Relaxed point defects in GaIn4As4Sb (I-4)

Each is one defect in a periodic cell, named by the atoms that it adds and removes. Nearby atoms may have rearranged, and its site needn't be the most stable one. Unless it was free, the lattice is the bulk crystal's, which may come from another functional.

As in place of one In atom (As21Ga5In19Sb5, charge -3, atomic moments summing to 0.5 μB), loosely relaxed in r2SCAN:
50
Lattice="0 9.6468 0 -9.6468 0 0 -4.8234 4.8234 15.2703" pbc="T T T"
Ga -9.629 0.018 0.001
In -7.661 3.787 0.111
In -2.045 5.85 0.168
As -0.897 7.901 1.433
As -8.807 1.838 1.491
As -3.064 3.808 1.51
As -6.825 5.748 1.65
Sb -4.954 9.681 1.558
Ga -4.936 4.775 2.884
In -1.092 2.865 3.049
In -2.86 8.653 3.091
In -8.718 6.975 3.175
In -7.009 10.632 3.268
As -3.216 6.172 3.812
As -5.758 3.025 4.47
As -1.884 10.56 4.679
Sb -9.767 4.897 4.767
As -7.695 8.704 4.904
As -4.676 7.036 5.909
In -3.901 1.972 6.077
Ga -9.631 9.698 6.051
In -7.558 3.943 6.202
In -2.261 6.002 6.479
Sb -4.961 9.421 7.488
As -8.726 11.543 7.528
As -6.448 5.904 7.622
As -10.507 7.961 7.644
As -3.054 3.825 7.807
In -8.512 6.903 9.012
In -10.644 12.422 9.098
Ga -4.876 4.821 9.183
In -12.504 8.753 9.213
In -6.847 10.637 9.186
As -3.915 6.673 10.586
As -5.762 12.635 10.603
Sb -9.628 4.878 10.653
As -7.864 8.767 10.807
As -11.469 10.587 10.835
In -5.862 7.619 12.11
In -13.476 11.721 12.154
In -11.688 5.871 12.264
Ga -9.669 9.648 12.261
In -7.647 13.409 12.285
As -10.579 7.829 13.682
As -8.769 11.459 13.72
As -6.62 5.685 13.776
Sb -4.855 9.656 13.752
As -12.638 13.598 13.826
In -8.615 6.754 15.119
In -10.721 12.407 15.25

As in place of one Ga atom (As21Ga4In20Sb5, charge -2), loosely relaxed in r2SCAN:
50
Lattice="0 9.6468 0 -9.6468 0 0 -4.8234 4.8234 15.2703" pbc="T T T"
In -2.152 5.783 0.096
In -7.614 3.948 0.173
As -0.799 0.436 0.576
As -8.153 1.596 1.128
As -1.055 7.719 1.54
As -6.597 5.876 1.636
Sb -4.772 9.633 1.593
As -3.054 3.877 1.656
In -0.887 2.439 2.567
In -8.656 6.868 2.99
Ga -4.832 4.871 3.058
In -6.757 1.086 3.252
In -2.803 8.583 3.276
Sb -9.694 4.655 4.402
As -5.681 3.086 4.586
As -3.963 6.62 4.593
As -7.844 8.757 4.685
As -1.752 10.573 4.671
In -3.724 2.072 6.02
In -1.968 5.781 6.127
In -5.896 7.604 6.075
Ga -9.65 9.648 6.139
In -7.669 3.851 6.169
As -10.541 7.802 7.534
Sb -4.8 9.671 7.62
As -8.734 11.475 7.561
As -2.988 3.936 7.738
As -6.661 5.719 7.765
In -8.633 6.88 9.115
In -10.679 12.42 9.09
Ga -4.824 4.827 9.192
In -12.43 8.592 9.247
In -6.834 10.704 9.248
As -3.905 6.622 10.639
As -5.677 12.651 10.639
Sb -9.695 4.838 10.687
As -7.802 8.772 10.772
As -11.467 10.533 10.766
In -5.829 7.632 12.167
Ga -9.636 9.661 12.194
In -13.341 11.778 12.238
In -7.634 13.435 12.25
In -11.714 5.774 12.408
As -10.685 7.937 13.602
As -8.768 11.479 13.637
As -6.958 5.835 13.738
Sb -4.848 9.705 13.778
As -12.816 13.657 13.987
In -10.72 12.561 15.113
In -8.859 6.944 15.198

As in place of one Ga atom (As21Ga4In20Sb5, charge -4), relaxed in r2SCAN:
50
Lattice="0 9.6468 0 -9.6468 0 0 -4.8234 4.8234 15.2703" pbc="T T T"
In -1.979 5.806 0.092
As -9.4 0.573 1.218
As -0.935 7.832 1.443
Sb -4.783 9.688 1.473
As -3.039 3.848 1.555
As -6.531 5.96 1.557
As -8.202 3.033 2.118
In -1.106 2.355 2.671
In -7.182 10.368 2.808
Ga -4.885 4.737 3.014
In -8.745 6.674 2.952
In -2.813 8.507 3.149
As -5.741 2.824 4.385
Sb -9.826 4.597 4.527
As -3.973 6.547 4.515
As -7.902 8.585 4.667
As -1.894 10.468 4.724
In -3.818 2.132 6.005
In -7.603 3.784 6.027
In -5.882 7.57 6.021
Ga -9.662 9.611 6.077
In -2.002 5.849 6.195
As -8.73 11.454 7.479
As -10.579 7.843 7.575
Sb -4.809 9.648 7.588
As -6.663 5.661 7.693
As -3.001 3.933 7.751
In -10.657 12.392 9.036
In -8.643 6.816 9.055
Ga -4.855 4.789 9.157
In -6.859 10.662 9.2
In -12.47 8.605 9.268
As -3.968 6.61 10.595
As -5.741 12.633 10.594
Sb -9.679 4.783 10.668
As -7.812 8.718 10.712
As -11.466 10.537 10.749
Ga -9.616 9.635 12.142
In -5.944 7.479 12.169
In -13.37 11.789 12.162
In -11.77 5.713 12.318
In -7.589 13.532 12.318
As -10.553 7.808 13.517
Sb -4.827 9.635 13.605
As -8.668 11.42 13.589
As -6.5 5.635 13.933
As -12.814 13.612 13.967
In -8.587 6.846 15.022
In -10.609 12.568 15.002
In -12.275 8.885 15.19

As in place of one Ga atom (As21Ga4In20Sb5, charge -6), loosely relaxed in r2SCAN:
50
Lattice="0 9.6468 0 -9.6468 0 0 -4.8234 4.8234 15.2703" pbc="T T T"
In -2.035 5.687 0.133
In -5.741 7.614 0.055
In -8.013 3.049 0.595
As -8.309 9.776 0.553
As -1.037 9.645 0.785
As -6.756 5.641 1.544
Sb -4.873 9.794 1.628
As -3.056 3.837 1.698
As -1.159 7.456 1.919
In -10.317 2.437 2.381
In -7.182 1.39 3.014
Ga -4.906 4.892 3.006
In -8.51 6.876 3.099
In -2.962 8.697 3.364
Sb -9.682 4.674 4.471
As -5.666 3.081 4.564
As -4.005 6.624 4.607
As -1.691 10.694 4.597
As -7.751 8.896 4.662
In -3.665 2.159 5.995
In -1.944 5.843 6.115
In -5.898 7.661 6.091
Ga -9.612 9.708 6.06
In -7.604 3.925 6.156
As -10.555 7.896 7.479
As -8.729 11.556 7.513
Sb -4.735 9.751 7.613
As -2.952 4.011 7.775
As -6.629 5.782 7.789
In -8.623 6.978 9.046
In -10.612 12.503 9.124
Ga -4.778 4.932 9.216
In -6.815 10.819 9.179
In -12.339 8.721 9.258
As -3.936 6.808 10.611
As -7.999 8.978 10.642
As -5.75 12.78 10.635
Sb -9.63 4.952 10.691
As -11.473 10.665 10.833
In -6.006 7.887 12.001
In -3.893 11.664 12.204
In -11.669 6.004 12.324
Ga -9.7 9.704 12.34
In -7.593 3.998 12.39
As -6.588 6.002 13.723
As -8.643 11.537 13.702
As -12.419 13.54 13.709
As -10.788 7.998 13.827
Sb -4.694 9.573 13.866
In -8.7 6.93 15.081

As in place of one Ga atom (As21Ga4In20Sb5, charge -1, atomic moments summing to 0.5 μB), loosely relaxed in r2SCAN:
50
Lattice="0 9.6468 0 -9.6468 0 0 -4.8234 4.8234 15.2703" pbc="T T T"
In -2.117 5.758 0.041
In -7.588 3.912 0.111
As -1 0.431 0.689
As -8.566 1.877 1.447
As -1.024 7.709 1.484
Sb -4.827 9.617 1.538
As -3.025 3.865 1.625
As -6.57 5.829 1.598
In -0.932 2.768 2.917
In -8.581 6.911 2.943
Ga -4.81 4.845 3.046
In -6.794 1.054 3.187
In -2.821 8.589 3.206
As -5.691 3.052 4.526
Sb -9.644 4.861 4.553
As -3.948 6.617 4.559
As -7.833 8.767 4.678
As -1.786 10.568 4.661
In -3.76 2.063 6.021
In -5.879 7.598 6.05
Ga -9.653 9.658 6.12
In -7.611 3.825 6.185
In -2.019 5.843 6.204
As -8.722 11.467 7.547
As -10.534 7.837 7.557
Sb -4.8 9.65 7.617
As -2.989 3.921 7.739
As -6.637 5.723 7.749
In -8.616 6.869 9.101
In -10.652 12.428 9.081
Ga -4.817 4.822 9.182
In -6.837 10.661 9.243
In -12.425 8.608 9.255
As -3.875 6.607 10.621
As -5.668 12.625 10.601
Sb -9.656 4.833 10.683
As -7.8 8.736 10.79
As -11.445 10.536 10.754
In -5.784 7.61 12.152
Ga -9.645 9.637 12.195
In -13.334 11.762 12.18
In -7.609 13.37 12.227
In -11.707 5.724 12.384
As -10.645 7.865 13.604
As -8.767 11.451 13.633
As -6.853 5.744 13.737
Sb -4.809 9.693 13.732
As -12.825 13.605 13.94
In -10.74 12.52 15.069
In -8.779 6.881 15.168

As in place of one Ga atom (As21Ga4In20Sb5, charge -3, atomic moments summing to 0.5 μB), loosely relaxed in r2SCAN:
50
Lattice="0 9.6468 0 -9.6468 0 0 -4.8234 4.8234 15.2703" pbc="T T T"
In -2.013 5.816 0.037
As -9.705 0.41 1.022
As -6.565 5.904 1.541
As -0.998 7.785 1.544
Sb -4.784 9.67 1.451
As -3.058 3.903 1.557
As -8.276 2.991 2.229
In -1.176 2.32 2.601
In -7.067 10.472 2.855
Ga -4.902 4.763 3.019
In -8.706 6.673 2.987
In -2.891 8.526 3.221
As -5.722 2.867 4.413
Sb -9.836 4.603 4.512
As -3.989 6.535 4.547
As -7.9 8.647 4.618
As -1.887 10.489 4.713
In -3.796 2.153 6.025
In -7.616 3.805 6.038
In -5.892 7.612 6.009
Ga -9.651 9.637 6.074
In -1.981 5.872 6.201
As -8.705 11.454 7.49
As -10.555 7.865 7.569
Sb -4.806 9.663 7.586
As -6.658 5.692 7.675
As -2.969 3.954 7.76
In -10.626 12.397 9.04
Ga -4.844 4.803 9.138
In -8.629 6.827 9.051
In -12.464 8.609 9.248
In -6.845 10.648 9.214
As -3.938 6.606 10.579
As -5.708 12.632 10.576
Sb -9.63 4.786 10.671
As -7.783 8.696 10.731
As -11.445 10.531 10.73
Ga -9.609 9.619 12.128
In -13.35 11.76 12.13
In -5.87 7.499 12.185
In -11.735 5.699 12.286
In -7.537 13.511 12.311
As -10.552 7.795 13.514
As -8.69 11.429 13.564
Sb -4.787 9.644 13.653
As -12.79 13.59 13.921
As -6.497 5.656 13.98
In -10.629 12.531 15.007
In -8.605 6.878 15.053
In -12.29 8.763 15.243

As in place of one Ga atom (As21Ga4In20Sb5, charge -5, atomic moments summing to 0.5 μB), loosely relaxed in r2SCAN:
50
Lattice="0 9.6468 0 -9.6468 0 0 -4.8234 4.8234 15.2703" pbc="T T T"
In -5.76 7.608 -0.001
In -2.051 5.705 0.089
As -8.242 0.224 0.539
In -8.006 3.095 0.685
As -0.969 9.827 0.818
As -6.729 5.662 1.55
Sb -4.854 9.755 1.612
As -3.068 3.879 1.684
As -1.141 7.543 1.799
In -10.349 2.611 2.486
In -7.114 1.365 3.015
Ga -4.9 4.912 3.031
In -8.512 6.933 3.033
In -2.939 8.678 3.339
Sb -9.66 4.763 4.491
As -5.669 3.092 4.566
As -3.989 6.639 4.608
As -7.765 8.908 4.649
As -1.72 10.694 4.591
In -3.691 2.141 6.001
Ga -9.638 9.708 6.046
In -1.959 5.852 6.146
In -5.915 7.659 6.069
In -7.611 3.904 6.169
As -10.539 7.897 7.502
As -8.755 11.537 7.514
Sb -4.782 9.74 7.614
As -2.972 3.997 7.767
As -6.642 5.786 7.779
In -8.614 6.975 9.079
In -10.647 12.486 9.113
Ga -4.801 4.918 9.2
In -12.385 8.7 9.234
In -6.865 10.78 9.201
As -3.907 6.755 10.615
As -5.752 12.753 10.606
Sb -9.638 4.925 10.674
As -7.903 8.896 10.738
As -11.47 10.618 10.807
In -5.88 7.814 12.099
In -3.899 11.628 12.171
In -7.612 3.931 12.336
In -11.641 5.979 12.329
Ga -9.702 9.661 12.302
As -8.67 11.504 13.657
As -12.467 13.536 13.698
As -6.659 5.909 13.76
As -10.79 7.991 13.821
Sb -4.653 9.571 13.923
In -8.731 6.934 15.11

Sb in place of one In atom (As40Ga10In39Sb11, charge +2), relaxed in r2SCAN:
100
Lattice="-9.6468 9.6468 6.1081 4.8234 14.4701 3.0541 -9.6468 0 -12.2162" pbc="T T T"
As -8.753 1.809 -10.794
In -10.687 2.765 -9.278
In -8.644 6.788 -9.304
In -6.833 10.694 -9.12
As -5.743 2.973 -7.736
As -13.576 6.635 -7.743
As -5.754 12.679 -7.742
Sb -9.686 4.815 -7.65
As -7.857 8.726 -7.576
As -11.442 10.548 -7.556
In -3.797 11.722 -6.272
In -15.495 7.614 -6.223
Sb -5.839 7.621 -6.185
In -13.451 11.686 -6.2
In -7.633 3.773 -6.092
Ga -9.666 9.655 -6.064
In -11.723 5.838 -6.032
In -7.62 13.479 -6.038
In -11.708 15.488 -6.041
As -10.588 7.835 -4.684
As -8.758 11.49 -4.682
As -10.573 17.473 -4.679
Sb -14.478 9.646 -4.595
Sb -4.822 9.686 -4.56
As -3.012 3.892 -4.506
As -6.662 5.737 -4.495
As -3.03 13.532 -4.493
As -12.677 13.581 -4.486
As -16.291 15.369 -4.534
As -6.647 15.386 -4.499
In -1.014 12.419 -3.154
In -8.635 16.518 -3.156
Ga -4.766 4.829 -3.054
In -8.687 6.919 -3.125
In -10.696 12.427 -3.142
Ga -14.54 14.419 -3.085
Ga -4.832 14.475 -3.075
In -12.448 8.634 -2.968
In -16.538 10.632 -2.994
In -12.426 18.328 -2.994
In -2.737 8.584 -2.944
In -6.949 10.684 -2.945
As -5.754 3.036 -1.656
As -3.915 6.641 -1.607
As -5.739 12.661 -1.64
As -13.56 16.263 -1.615
As -3.921 16.288 -1.63
Sb -9.67 14.48 -1.548
Sb -0.01 14.456 -1.527
As -1.829 0.908 -1.449
As -7.843 8.743 -1.419
As -11.463 10.553 -1.445
As -1.829 10.562 -1.45
As -7.848 18.382 -1.445
As -11.449 20.214 -1.446
In -5.843 7.604 -0.076
In -13.456 11.661 -0.095
In -3.816 11.69 -0.092
In -5.854 17.246 -0.103
Ga -9.663 9.65 0.007
Ga -0.003 9.636 -0.022
Ga -9.641 19.298 -0.008
In -2.038 5.826 0.098
In 2.043 13.44 0.084
In -7.621 13.452 0.078
In -11.655 15.472 0.142
In -2.051 15.485 0.072
As -10.564 7.832 1.427
As -0.911 7.844 1.433
As 0.891 11.444 1.431
As -8.747 11.463 1.426
As -10.544 17.492 1.433
As -8.74 21.104 1.426
Sb -4.827 9.652 1.523
Sb -4.816 19.289 1.499
As -3.036 3.909 1.611
As -6.645 5.732 1.61
As -3.018 13.562 1.604
As -6.637 15.375 1.6
In 1.008 16.527 2.937
In -10.662 12.416 2.968
In -1.026 12.43 2.957
Ga -4.827 14.463 3.038
In -8.619 16.497 2.96
In -2.787 8.624 3.136
In -6.876 10.661 3.13
In -2.783 18.279 3.132
In -6.861 20.313 3.119
As -5.724 12.651 4.472
As -3.923 16.282 4.465
Sb -9.659 14.469 4.575
Sb -0.017 14.485 4.558
As -7.842 18.387 4.645
As -7.851 8.739 4.659
In -5.851 17.244 5.978
In -3.807 21.342 6.004
Ga -9.655 9.654 6.084
Ga -0.016 19.289 6.103
In -7.608 13.423 6.162
Sb -4.829 19.281 7.602

Sb in place of one Ga atom (As40Ga9In40Sb11, charge +2), relaxed in r2SCAN:
100
Lattice="-9.6468 9.6468 6.1081 4.8234 14.4701 3.0541 -9.6468 0 -12.2162" pbc="T T T"
As -8.704 1.934 -10.677
In -8.635 6.862 -9.252
In -10.751 2.806 -9.178
Sb -4.825 14.467 -9.155
In -6.909 10.583 -9.13
As -5.732 3.027 -7.71
As -13.551 6.632 -7.726
Sb -9.637 4.83 -7.619
As -5.771 12.535 -7.63
Sb -9.669 14.456 -7.627
As -7.847 8.721 -7.525
As -11.457 10.555 -7.535
In -5.84 7.589 -6.192
In -13.435 11.696 -6.192
In -15.419 7.564 -6.13
Ga -9.654 9.643 -6.097
In -3.725 11.649 -6.124
Ga -9.666 19.296 -6.089
In -7.601 3.801 -5.998
In -11.689 5.833 -6.006
In -7.67 13.48 -5.956
In -11.703 15.49 -6.007
As -10.556 7.834 -4.668
As -8.745 11.445 -4.655
As -10.554 17.478 -4.667
Sb -4.84 9.631 -4.566
Sb -14.458 9.657 -4.574
Sb -14.462 19.273 -4.573
As -3.032 3.92 -4.495
As -6.636 5.734 -4.48
As -12.658 13.559 -4.482
As -3.007 13.559 -4.457
As -16.275 15.392 -4.472
As -6.641 15.375 -4.454
In -8.632 6.86 -3.138
In -10.671 12.422 -3.132
In -1.003 12.414 -3.121
In -8.645 16.512 -3.116
Ga -4.823 4.832 -3.047
In -12.418 8.617 -2.956
In -2.774 8.63 -2.962
Ga -14.461 14.466 -3.05
Ga -4.82 14.463 -3.027
In -12.419 18.253 -2.958
In -16.45 10.63 -2.902
In -6.87 10.662 -2.949
As -5.744 3.019 -1.625
As -3.92 6.643 -1.616
As -5.732 12.654 -1.61
As -13.566 16.277 -1.612
As -3.919 16.283 -1.609
As -1.936 0.949 -1.525
Sb -9.66 14.466 -1.519
Sb -0.016 14.489 -1.524
As -7.843 8.733 -1.435
As -11.463 10.552 -1.434
As -1.819 10.555 -1.428
As -7.834 18.381 -1.428
As -11.447 20.173 -1.424
In -5.849 7.601 -0.096
In -13.443 11.687 -0.09
In -3.806 11.686 -0.083
In -5.845 17.245 -0.081
Ga -9.648 9.642 -0.012
Ga -0.01 9.631 -0.007
In 2.009 13.374 0.029
Ga -9.631 19.277 0.018
In -2.055 5.86 0.091
In -7.598 13.47 0.079
In -11.692 15.492 0.092
In -2.057 15.483 0.098
As -10.562 7.829 1.413
As -0.913 7.838 1.443
As 0.879 11.447 1.434
As -8.743 11.465 1.413
As -10.559 17.479 1.444
As -8.745 21.106 1.437
Sb -4.814 9.629 1.525
Sb -4.828 19.29 1.526
As -3.03 3.942 1.63
As -6.631 5.731 1.611
As -3.02 13.557 1.622
As -6.637 15.381 1.626
In -10.636 12.493 2.912
In -1.039 12.417 2.968
Ga -4.817 14.483 3.05
In -8.623 16.519 2.963
In 0.941 16.548 3.032
In -6.837 10.74 3.079
In -2.79 18.272 3.141
In -6.876 20.29 3.129
In -2.772 8.632 3.152
As -5.71 12.67 4.489
As -3.913 16.284 4.494
As -7.723 8.696 4.582
Sb -9.66 14.488 4.588
As -7.84 18.383 4.678
In -5.846 17.243 6.01
In -3.847 21.264 5.965
In -7.568 13.524 6.145

In in place of one Sb atom (As40Ga10In41Sb9, charge +4), relaxed in r2SCAN:
100
Lattice="-9.6468 9.6468 6.1081 4.8234 14.4701 3.0541 -9.6468 0 -12.2162" pbc="T T T"
As -8.681 1.79 -10.813
In -8.524 7.069 -9.458
In -10.726 2.622 -9.432
In -6.874 10.661 -9.101
As -5.767 3.013 -7.759
As -13.503 6.633 -7.733
As -5.731 12.643 -7.725
In -9.671 4.782 -7.62
As -11.457 10.597 -7.55
Sb -9.668 14.486 -7.615
As -7.847 8.701 -7.517
In -15.483 7.605 -6.164
In -5.801 7.603 -6.209
In -13.453 11.708 -6.197
In -3.802 11.669 -6.204
Ga -9.66 9.693 -6.121
Ga -9.661 19.286 -6.086
In -7.607 13.454 -6.047
In -11.708 15.493 -5.996
In -7.395 3.699 -5.82
In -11.836 5.951 -5.824
As -10.513 7.869 -4.65
As -8.73 11.476 -4.663
As -10.555 17.484 -4.667
Sb -4.83 9.65 -4.581
Sb -14.448 9.657 -4.587
Sb -14.464 19.291 -4.571
As -3.002 3.915 -4.494
As -6.623 5.783 -4.465
As -3.003 13.531 -4.489
As -12.668 13.561 -4.479
As -16.281 15.321 -4.489
As -6.617 15.421 -4.479
In -8.625 6.866 -3.084
In -10.665 12.441 -3.144
In -1.013 12.409 -3.127
Ga -4.808 14.438 -3.077
In -8.649 16.505 -3.143
Ga -4.788 4.794 -3.032
In -2.77 8.636 -2.988
In -16.507 10.613 -2.961
In -6.861 10.669 -2.961
Ga -14.44 14.485 -3.029
In -12.419 18.275 -2.966
In -12.457 8.63 -2.933
As -5.719 3.029 -1.577
As -3.933 6.662 -1.639
As -5.725 12.666 -1.62
As -13.536 16.284 -1.613
As -3.955 16.277 -1.616
As -11.454 10.562 -1.452
Sb -9.634 14.462 -1.523
Sb -0.001 14.465 -1.522
As -1.798 0.912 -1.442
As -7.833 8.758 -1.423
As -1.819 10.545 -1.429
As -7.826 18.349 -1.418
As -11.449 20.196 -1.436
In -5.847 7.606 -0.084
In -13.445 11.68 -0.067
In -3.802 11.692 -0.092
In -2.053 5.836 0.024
Ga -9.653 9.655 0.009
Ga 0.02 9.67 -0.02
In -5.837 17.254 -0.028
Ga -9.663 19.317 0.024
In -7.596 13.45 0.09
In 2.059 13.451 0.086
In -11.667 15.483 0.089
In -2.004 15.495 0.118
As -10.543 7.842 1.444
As -0.963 7.84 1.413
As -8.734 11.461 1.43
As 0.901 11.471 1.434
As -10.538 17.483 1.426
Sb -4.825 9.653 1.524
As -8.726 21.1 1.457
As -3.01 3.957 1.622
As -6.625 5.745 1.633
As -3.028 13.577 1.608
As -6.637 15.371 1.627
Sb -4.814 19.297 1.563
In -1.019 12.456 2.946
In -10.652 12.418 2.956
In -8.621 16.517 2.959
In 1.037 16.474 2.964
In -6.872 10.658 3.131
Ga -4.827 14.473 3.059
In -2.786 8.674 3.153
In -2.783 18.273 3.185
In -6.856 20.318 3.166
As -5.721 12.647 4.47
As -3.926 16.271 4.515
Sb -9.653 14.476 4.556
As -7.811 8.734 4.679
As -7.84 18.384 4.671
In -5.852 17.276 6.018
In -3.803 21.336 6.029
In -7.608 13.438 6.131
Ga -4.836 24.077 9.142

Ga in place of one Sb atom (As40Ga11In40Sb9, charge -2), relaxed in r2SCAN:
100
Lattice="-9.6468 9.6468 6.1081 4.8234 14.4701 3.0541 -9.6468 0 -12.2162" pbc="T T T"
As -8.762 1.827 -10.777
In -10.551 2.949 -9.123
In -8.726 6.694 -9.117
In -6.867 10.651 -9.055
As -5.737 3.035 -7.71
As -13.545 6.62 -7.709
As -5.728 12.671 -7.733
Ga -9.648 4.824 -7.633
As -7.856 8.725 -7.564
Sb -9.635 14.47 -7.637
As -11.453 10.542 -7.539
In -7.761 3.917 -6.161
In -11.521 5.731 -6.155
In -15.468 7.597 -6.215
In -5.873 7.598 -6.195
In -13.444 11.68 -6.198
In -3.798 11.7 -6.196
Ga -9.629 9.628 -6.093
Ga -19.275 9.662 -6.106
In -7.584 13.468 -6.004
In -11.678 15.492 -6.021
As -10.565 7.812 -4.694
As -8.735 11.465 -4.676
As -10.54 17.49 -4.672
Sb -14.475 9.644 -4.577
Sb -4.823 9.647 -4.591
As -3.015 3.918 -4.489
As -6.637 5.708 -4.502
As -12.648 13.561 -4.497
As -3.014 13.583 -4.497
As -16.296 15.397 -4.473
As -6.612 15.403 -4.512
In -8.62 6.869 -3.176
In -1.02 12.437 -3.156
Ga -4.829 4.841 -3.059
In -10.657 12.425 -3.139
Ga -14.477 14.457 -3.069
In -8.587 16.525 -3.141
In -12.401 8.622 -2.988
In -2.783 8.629 -2.963
In -16.516 10.704 -2.978
In -6.865 10.664 -2.972
Ga -4.83 14.491 -3.048
In -12.417 18.272 -2.969
As -5.727 3.012 -1.633
As -3.902 6.637 -1.606
As -5.731 12.662 -1.62
As -13.574 16.287 -1.624
As -3.903 16.312 -1.644
Sb -9.648 14.485 -1.535
Sb 0.002 14.478 -1.53
As -1.81 0.917 -1.434
As -7.833 8.733 -1.442
As -11.457 10.556 -1.433
As -1.808 10.57 -1.444
As -7.831 18.416 -1.444
As -11.454 20.209 -1.436
In -5.836 7.605 -0.09
In -13.459 11.7 -0.105
In -3.803 11.69 -0.088
In -5.844 17.247 -0.124
Ga -9.637 9.649 -0.006
Ga -0.005 9.638 0.005
Ga -9.635 19.279 -0.007
In -2.039 5.854 0.123
In -7.602 13.463 0.081
In 2.048 13.456 0.087
In -11.699 15.491 0.078
In -2.065 15.5 0.065
As -10.552 7.835 1.429
As -0.87 7.837 1.45
As -8.739 11.469 1.436
As 0.915 11.459 1.436
As -10.56 17.481 1.443
As -8.738 21.109 1.429
Sb -4.814 9.646 1.534
Sb -4.823 19.294 1.505
As -2.987 3.907 1.635
As -6.632 5.729 1.609
As -3.003 13.563 1.619
As -6.628 15.389 1.616
Ga -4.8 4.834 3.043
In -10.661 12.443 2.974
In -1.016 12.416 2.978
In -8.627 16.503 2.971
In 1.027 16.538 2.978
In -2.764 8.596 3.139
In -6.863 10.668 3.14
Ga -4.815 14.471 3.054
In -2.778 18.281 3.121
In -6.858 20.301 3.128
As -5.729 12.665 4.491
As -3.907 16.293 4.486
Sb -9.642 14.477 4.602
As -7.835 8.736 4.664
As -7.832 18.385 4.672
In -5.844 17.23 6.034
In -3.795 21.33 6.015
In -7.589 13.453 6.224
Sb -4.823 19.293 7.634

Ga in place of one As atom (As39Ga11In40Sb10, charge -2), relaxed in r2SCAN:
100
Lattice="-9.6468 9.6468 6.1081 4.8234 14.4701 3.0541 -9.6468 0 -12.2162" pbc="T T T"
Ga -8.752 1.78 -10.831
In -10.617 2.72 -9.366
In -8.632 6.81 -9.236
In -6.882 10.64 -9.057
As -5.754 12.639 -7.758
As -5.702 3.007 -7.719
As -13.575 6.635 -7.726
Sb -9.688 4.774 -7.648
Sb -9.64 14.475 -7.634
As -7.856 8.707 -7.546
As -11.464 10.554 -7.542
In -15.49 7.645 -6.204
In -5.847 7.604 -6.192
In -13.482 11.668 -6.196
In -3.822 11.719 -6.203
In -7.607 3.809 -6.06
Ga -9.645 9.644 -6.107
Ga -19.262 9.674 -6.087
In -11.68 5.847 -6.027
In -7.575 13.464 -6.022
In -11.688 15.477 -6.024
As -10.547 7.839 -4.662
As -8.745 11.471 -4.679
As -10.564 17.488 -4.674
Sb -4.828 9.657 -4.588
As -2.995 3.917 -4.462
As -6.638 5.723 -4.496
Sb -14.501 9.664 -4.533
As -12.672 13.557 -4.494
As -3.002 13.552 -4.476
As -16.274 15.396 -4.502
As -6.646 15.4 -4.48
Ga -4.823 4.82 -3.057
In -8.62 6.859 -3.145
In -10.674 12.427 -3.143
In -1.049 12.393 -3.147
Ga -4.834 14.453 -3.072
In -8.632 16.497 -3.144
In -12.429 8.637 -2.984
In -2.787 8.624 -2.974
In -16.635 10.736 -2.996
In -6.873 10.664 -2.975
Ga -14.481 14.479 -3.046
In -12.431 18.291 -2.97
As -5.724 2.997 -1.633
As -3.915 6.633 -1.62
As -5.739 12.653 -1.612
Sb -0.014 14.458 -1.566
As -13.561 16.297 -1.615
As -3.924 16.282 -1.638
As -1.825 0.879 -1.452
Sb -9.664 14.468 -1.512
As -7.838 8.739 -1.437
As -1.809 10.528 -1.421
As -11.461 10.558 -1.431
As -7.85 18.389 -1.445
As -11.469 20.229 -1.448
In -5.837 7.603 -0.091
In -13.441 11.711 -0.077
In -3.807 11.674 -0.092
In -5.85 17.24 -0.105
Ga 0.002 9.623 0.015
Ga -9.647 9.65 0.005
Ga -9.658 19.308 -0.016
In -2.038 5.806 0.08
In -7.609 13.443 0.094
In 2.015 13.46 0.071
In -11.704 15.486 0.099
In -2.042 15.488 0.053
As -10.573 7.836 1.426
As -0.906 7.811 1.443
As 0.906 11.449 1.434
As -10.562 17.5 1.419
As -8.743 21.11 1.431
Sb -4.831 9.645 1.536
As -8.74 11.458 1.452
Sb -4.828 19.282 1.517
As -3.048 3.932 1.641
As -6.661 5.723 1.582
As -2.991 13.561 1.589
As -6.636 15.381 1.616
Ga -4.852 4.835 3.033
In -10.653 12.433 3.014
In -1.012 12.426 2.973
Ga -4.802 14.454 3.031
In -8.652 16.503 2.961
In 1.043 16.522 2.968
In -2.777 8.617 3.138
In -2.774 18.249 3.118
In -6.875 20.305 3.132
In -6.862 10.669 3.174
As -5.722 12.697 4.474
As -3.916 16.275 4.481
As -7.853 8.707 4.635
Sb -9.599 14.472 4.611
As -7.836 18.379 4.668
In -5.834 17.25 6.03
In -3.797 21.333 5.987
In -7.587 13.354 6.281
Sb -4.829 19.311 7.626
